Relaxed structures from a DFT study of a recoiling O atom in Si2N2O; sinoite structure, axes c < b < a, bonded to 2 Si, 200-atom cell at 0 K, 100° from pointing at a bonded neighbour

They can include metastable forms, forms that only their symmetry keeps from distorting, and reference structures, such as a clean host or a free molecule. Many lattices were held, and may come from another functional. Learned potentials proposed many of the starting structures, and made any amorphous part.

A supercell after a recoil (80 N, 40 O and 80 Si atoms), relaxed in r2SCAN:
200
Lattice="8.8825 -5.4931 9.7056 -13.3237 2.7465 4.8528 0 -10.9861 -9.7056" pbc="T T T"
O -0.018 -9.857 -7.523
Si -1.588 -10.215 -7.276
N -1.965 -10.366 -5.601
N 1.913 -10.338 -5.599
N -2.513 -7.618 -5.609
O -4.462 -9.457 -5.159
O -0.037 -12.182 -5.079
O 0.011 -6.743 -5.128
Si -6.021 -9.097 -4.88
Si -2.899 -9.125 -4.864
Si -1.556 -6.401 -4.854
Si 1.532 -11.842 -4.843
N -1.985 -11.744 -3.154
N 1.915 -11.7 -3.17
N -11.398 -8.967 -3.172
N -2.565 -8.986 -3.182
N 2.459 -8.97 -3.177
N -6.358 -8.935 -3.201
N -1.892 -6.261 -3.169
N -10.817 -6.221 -3.169
N -6.966 -6.214 -3.182
O 4.466 -12.606 -2.687
O -4.433 -7.063 -2.734
O 0.001 -4.354 -2.66
O -0.079 -9.88 -2.578
O -8.87 -9.816 -2.583
Si 2.879 -12.925 -2.425
Si -7.282 -10.152 -2.422
Si -1.667 -10.226 -2.391
Si 1.514 -10.195 -2.409
Si -11.768 -7.451 -2.423
Si -2.884 -7.463 -2.432
Si -5.993 -7.423 -2.443
Si -7.323 -4.704 -2.423
Si -1.557 -4.744 -2.41
N 2.462 -13.079 -0.759
N 6.382 -13.111 -0.763
N -2.19 -10.392 -0.75
N -6.792 -10.268 -0.762
N -6.278 -7.571 -0.751
N 1.905 -10.34 -0.741
N -2.59 -7.634 -0.742
N 2.508 -7.604 -0.745
N -10.791 -4.856 -0.737
N -6.97 -4.86 -0.748
N -1.936 -4.902 -0.739
N 1.907 -4.862 -0.734
N -2.528 -2.158 -0.712
O 4.417 -14.933 -0.299
O -0.086 -12.131 -0.287
O -0.017 -6.766 -0.26
O -0.011 -1.226 -0.258
O 4.429 -9.479 -0.246
O -8.876 -6.747 -0.246
O -4.448 -4.024 -0.242
Si 2.851 -14.594 -0.019
Si 5.992 -14.622 -0.015
Si -1.68 -11.879 -0.001
Si 1.501 -11.849 -0.008
Si -5.764 -9.073 0.005
Si -3.151 -9.122 0.016
Si 2.861 -9.121 0.006
Si -10.448 -6.379 0.009
Si -7.3 -6.39 -0.004
Si -1.592 -6.427 0.007
Si 1.549 -6.383 0.008
Si -2.879 -3.675 0.026
Si -11.75 -3.63 0.005
Si -6.011 -3.642 0.001
Si -1.586 -0.899 0.003
N -6.914 -11.73 1.648
N 6.343 -14.477 1.669
N 2.514 -14.444 1.657
N -1.97 -11.714 1.681
N 1.876 -11.708 1.669
N 6.941 -11.726 1.674
N -6.289 -8.979 1.674
N -2.623 -8.99 1.68
N 2.5 -8.964 1.682
N -1.917 -6.257 1.688
N -6.957 -6.241 1.674
N 1.946 -6.224 1.679
N -11.403 -3.476 1.683
N -6.387 -3.486 1.673
N -2.508 -3.512 1.695
N 2.533 -3.471 1.69
N -10.787 -0.74 1.685
N -6.92 -0.725 1.66
N -1.934 -0.749 1.682
O -4.435 -12.656 2.223
O 4.426 -12.572 2.174
O -0.046 -9.822 2.17
O -4.445 -7.049 2.204
O -8.9 -4.397 2.154
O 0.014 -4.375 2.194
O -4.435 -1.643 2.173
O 4.466 -7.114 2.262
Si 5.991 -12.955 2.422
Si 2.853 -12.925 2.409
Si -7.274 -10.204 2.409
Si -1.619 -10.195 2.414
Si 1.527 -10.184 2.423
Si -6.004 -7.452 2.441
Si -2.89 -7.461 2.445
Si 2.884 -7.457 2.441
Si -10.471 -4.717 2.43
Si -7.33 -4.726 2.416
Si -1.555 -4.738 2.439
Si 1.589 -4.71 2.437
Si -11.753 -1.959 2.435
Si -6.007 -1.973 2.417
Si -2.868 -1.989 2.435
Si -7.29 0.789 2.4
Si -2.862 -12.965 2.451
N -2.511 -13.102 4.125
N 2.495 -13.078 4.084
N -1.948 -10.356 4.1
N 6.947 -10.385 4.106
N 1.914 -10.339 4.096
N -6.388 -7.61 4.109
N -2.502 -7.617 4.113
N 2.5 -7.604 4.109
N 6.486 -7.649 4.125
N -6.973 -4.87 4.092
N -1.934 -4.876 4.112
N 1.964 -4.857 4.111
N -6.388 -2.108 4.089
N -2.521 -2.133 4.114
N 2.438 -2.092 4.1
N -10.815 0.631 4.119
N -6.955 0.655 4.072
O -8.902 -1.223 4.547
O -0.011 -12.204 4.592
O -4.448 -9.462 4.598
O 4.44 -9.44 4.579
O 0.008 -6.704 4.604
O -4.457 -3.986 4.569
O 4.429 -3.761 4.567
Si 1.554 -11.853 4.846
Si -6.026 -3.636 4.823
Si -7.341 -0.853 4.801
Si -1.578 -11.861 4.859
Si 6.013 -9.153 4.859
Si -6.017 -9.126 4.853
Si -2.879 -9.126 4.863
Si 2.865 -9.116 4.851
Si -7.327 -6.376 4.865
Si -1.564 -6.385 4.865
Si 1.578 -6.366 4.861
Si -2.889 -3.65 4.856
Si 2.846 -3.579 4.857
Si -10.463 -0.885 4.862
Si -1.61 -0.886 4.875
Si -11.765 1.864 4.862
N -2.518 -8.978 6.539
N 2.516 -8.975 6.529
N 6.362 -9.017 6.542
N -6.948 -6.22 6.54
N -1.924 -6.239 6.539
N 1.949 -6.224 6.534
N -6.387 -3.478 6.49
N -2.546 -3.515 6.543
N 2.521 -3.462 6.537
N -6.995 -0.67 6.464
N 7 -6.332 6.604
O 0.017 -4.368 6.935
O -0.004 -9.841 7.019
O -4.443 -7.124 7.031
O 4.452 -7.124 7.026
O -4.49 -1.606 6.992
Si -6.079 -1.928 7.16
Si -1.567 -10.203 7.289
Si -6.013 -7.468 7.283
Si -2.873 -7.463 7.291
Si 2.883 -7.464 7.28
Si 5.997 -7.514 7.324
Si -7.275 -4.701 7.316
Si -1.536 -4.721 7.271
Si 1.575 -4.705 7.268
Si -2.935 -2.004 7.294
Si -10.45 0.8 7.298
N -6.614 -2.007 8.78
N 6.909 -4.888 8.942
N -2.507 -7.605 8.966
N 2.544 -7.611 8.956
N -1.768 -4.87 8.962
N 1.905 -4.855 8.95
N -2.572 -2.196 8.974
O -5.354 -2.456 9.35
O 0.035 -6.814 9.458
Si -1.518 -6.405 9.714
Si 1.587 -6.386 9.697
Si -7.329 -0.745 9.694
O -4.218 -4.533 9.766
Si -2.779 -3.736 9.76
Si -5.727 -3.962 9.895
N -2.42 -3.463 11.414
O 0.023 -4.38 11.871
Si -6.008 -2.017 12.118
Si -1.535 -4.724 12.159

A supercell after a recoil (80 N, 40 O and 80 Si atoms), relaxed in r2SCAN:
200
Lattice="8.8825 -5.4931 9.7056 -13.3237 2.7465 4.8528 0 -10.9861 -9.7056" pbc="T T T"
O 0.007 -9.888 -7.55
Si -1.567 -10.211 -7.278
N -1.925 -10.35 -5.599
N 1.928 -10.357 -5.6
N -2.527 -7.603 -5.603
O -4.451 -9.484 -5.167
O -0.006 -12.22 -5.119
O 0.002 -6.744 -5.134
Si -1.572 -11.867 -4.852
Si 1.565 -11.876 -4.853
Si -6.01 -9.114 -4.875
Si -2.89 -9.123 -4.868
Si -1.561 -6.386 -4.857
N -1.949 -11.72 -3.177
N 1.892 -11.717 -3.172
N -11.357 -8.979 -3.165
N -6.337 -8.964 -3.193
N -2.561 -8.972 -3.187
N 2.47 -8.98 -3.18
N -10.802 -6.228 -3.172
N -6.964 -6.227 -3.179
N -1.908 -6.239 -3.176
O -4.44 -7.061 -2.733
O -0.007 -4.344 -2.671
O 4.436 -12.492 -2.62
O -8.831 -9.856 -2.616
O -0.066 -9.853 -2.584
Si 2.873 -12.921 -2.413
Si -7.251 -10.192 -2.404
Si -1.652 -10.203 -2.398
Si 1.519 -10.204 -2.417
Si -11.744 -7.466 -2.424
Si -5.994 -7.444 -2.441
Si -2.889 -7.449 -2.437
Si -7.311 -4.712 -2.422
Si -1.57 -4.72 -2.422
N 2.44 -13.093 -0.753
N -2.171 -10.362 -0.756
N -6.766 -10.317 -0.761
N 1.92 -10.348 -0.752
N -6.287 -7.602 -0.751
N -1.943 -4.884 -0.751
N -2.485 -2.134 -0.75
N 6.375 -13.087 -0.722
N -2.6 -7.617 -0.746
N 2.495 -7.606 -0.748
N -10.798 -4.867 -0.742
N -6.948 -4.874 -0.75
N 1.908 -4.866 -0.742
O -0.073 -12.089 -0.262
O -8.87 -6.744 -0.256
O -0.028 -6.75 -0.269
O 4.415 -14.901 -0.243
O 4.423 -9.468 -0.246
O -4.441 -3.964 -0.244
O 0.001 -1.198 -0.222
Si 2.843 -14.595 0.002
Si 5.994 -14.608 0.006
Si -1.663 -11.843 0
Si 1.515 -11.846 0
Si -5.757 -9.098 0.012
Si -3.149 -9.111 0.013
Si 2.853 -9.122 0.002
Si -10.443 -6.388 0.006
Si -7.292 -6.404 -0.008
Si -1.602 -6.41 -0.003
Si 1.539 -6.382 0.005
Si -11.756 -3.638 -0.002
Si -6.014 -3.636 0.001
Si -2.866 -3.64 0.005
Si -1.576 -0.88 0.012
N 2.481 -14.455 1.675
N 6.368 -14.47 1.683
N -1.989 -11.724 1.677
N 1.891 -11.715 1.676
N 6.956 -11.724 1.689
N -6.294 -8.99 1.68
N -2.614 -8.986 1.678
N 2.472 -8.974 1.674
N -6.952 -6.247 1.669
N -1.917 -6.242 1.679
N 1.921 -6.225 1.679
N -11.412 -3.484 1.678
N -6.394 -3.488 1.672
N -2.494 -3.492 1.678
N 2.54 -3.475 1.682
N -10.818 -0.741 1.677
N -6.959 -0.731 1.671
N -1.941 -0.741 1.687
N -7.055 -11.71 1.782
O 4.429 -12.606 2.151
O -0.053 -9.856 2.152
O -4.437 -7.053 2.208
O 4.429 -7.144 2.154
O -8.904 -4.401 2.156
O 0.026 -4.363 2.216
O -4.447 -1.652 2.163
Si 5.998 -12.954 2.425
Si 2.856 -12.94 2.416
O -4.456 -12.572 2.357
Si -1.628 -10.204 2.411
Si 1.518 -10.2 2.424
Si -5.997 -7.461 2.435
Si -2.877 -7.455 2.442
Si 2.855 -7.468 2.423
Si -10.476 -4.724 2.427
Si -7.332 -4.734 2.407
Si -1.549 -4.723 2.429
Si 1.603 -4.704 2.445
Si -11.766 -1.969 2.431
Si -6.021 -1.972 2.416
Si -2.874 -1.98 2.43
Si -7.335 0.786 2.418
Si -2.894 -12.96 2.461
Si -7.324 -10.166 2.458
N -2.473 -13.122 4.118
N 2.513 -13.086 4.095
N -1.945 -10.364 4.099
N 6.963 -10.358 4.106
N 1.898 -10.342 4.099
N -6.385 -7.614 4.103
N -2.474 -7.615 4.107
N 2.524 -7.609 4.104
N 6.347 -7.633 4.093
N -6.968 -4.879 4.082
N -1.935 -4.869 4.099
N 2.036 -4.854 4.108
N -6.384 -2.117 4.092
N -2.519 -2.118 4.108
N 2.535 -2.109 4.116
N -10.829 0.619 4.103
N -6.971 0.643 4.092
O 0.001 -12.219 4.586
O 4.427 -9.508 4.582
O -4.436 -9.432 4.611
O 0.035 -6.672 4.575
O -4.451 -3.975 4.597
O 4.575 -3.848 4.582
O -8.893 -1.237 4.578
Si 1.562 -11.862 4.849
Si 2.863 -9.127 4.849
Si -7.329 -6.388 4.847
Si -6.028 -3.648 4.815
Si -2.875 -3.638 4.849
Si -7.33 -0.873 4.83
Si -1.563 -11.87 4.856
Si 5.99 -9.151 4.854
Si -6.007 -9.118 4.868
Si -2.862 -9.121 4.86
Si -1.541 -6.373 4.854
Si 1.609 -6.354 4.853
Si 2.985 -3.608 4.861
Si -10.461 -0.889 4.854
Si -11.745 1.86 4.872
N -2.5 -8.978 6.535
N 2.518 -8.975 6.529
N 6.363 -8.981 6.525
N -6.949 -6.245 6.52
N -1.898 -6.236 6.533
N 1.953 -6.219 6.53
N 6.953 -6.226 6.522
N -6.41 -3.506 6.489
N -2.495 -3.5 6.521
N 2.58 -3.471 6.537
N -6.939 -0.724 6.503
O 0.006 -9.846 7.032
O -4.429 -7.116 7.018
O 4.449 -7.106 7.046
O 0.029 -4.348 7.02
O -4.435 -1.67 6.99
Si -6.001 -1.99 7.153
Si -1.559 -10.21 7.287
Si -5.997 -7.467 7.282
Si -2.859 -7.462 7.28
Si 2.879 -7.461 7.284
Si 6.014 -7.465 7.288
Si -7.331 -4.745 7.263
Si -1.537 -4.718 7.281
Si 1.603 -4.697 7.272
Si -2.859 -1.992 7.272
Si -10.409 0.783 7.298
N -6.375 -2.206 8.868
N -2.507 -2.146 8.942
N -2.514 -7.613 8.959
N 2.506 -7.614 8.955
N -1.915 -4.868 8.957
N 1.932 -4.862 8.953
N 6.893 -4.883 8.965
O -0.001 -6.737 9.441
O -4.439 -4.028 9.419
Si -1.566 -6.385 9.709
Si 1.565 -6.376 9.698
Si -5.995 -3.72 9.722
Si -2.874 -3.644 9.704
O -5.405 -1.418 9.703
Si -7.14 -0.81 9.769
N -2.551 -3.486 11.387
O -0.023 -4.363 11.873
Si -1.591 -4.716 12.134
Si -6.033 -1.948 12.147
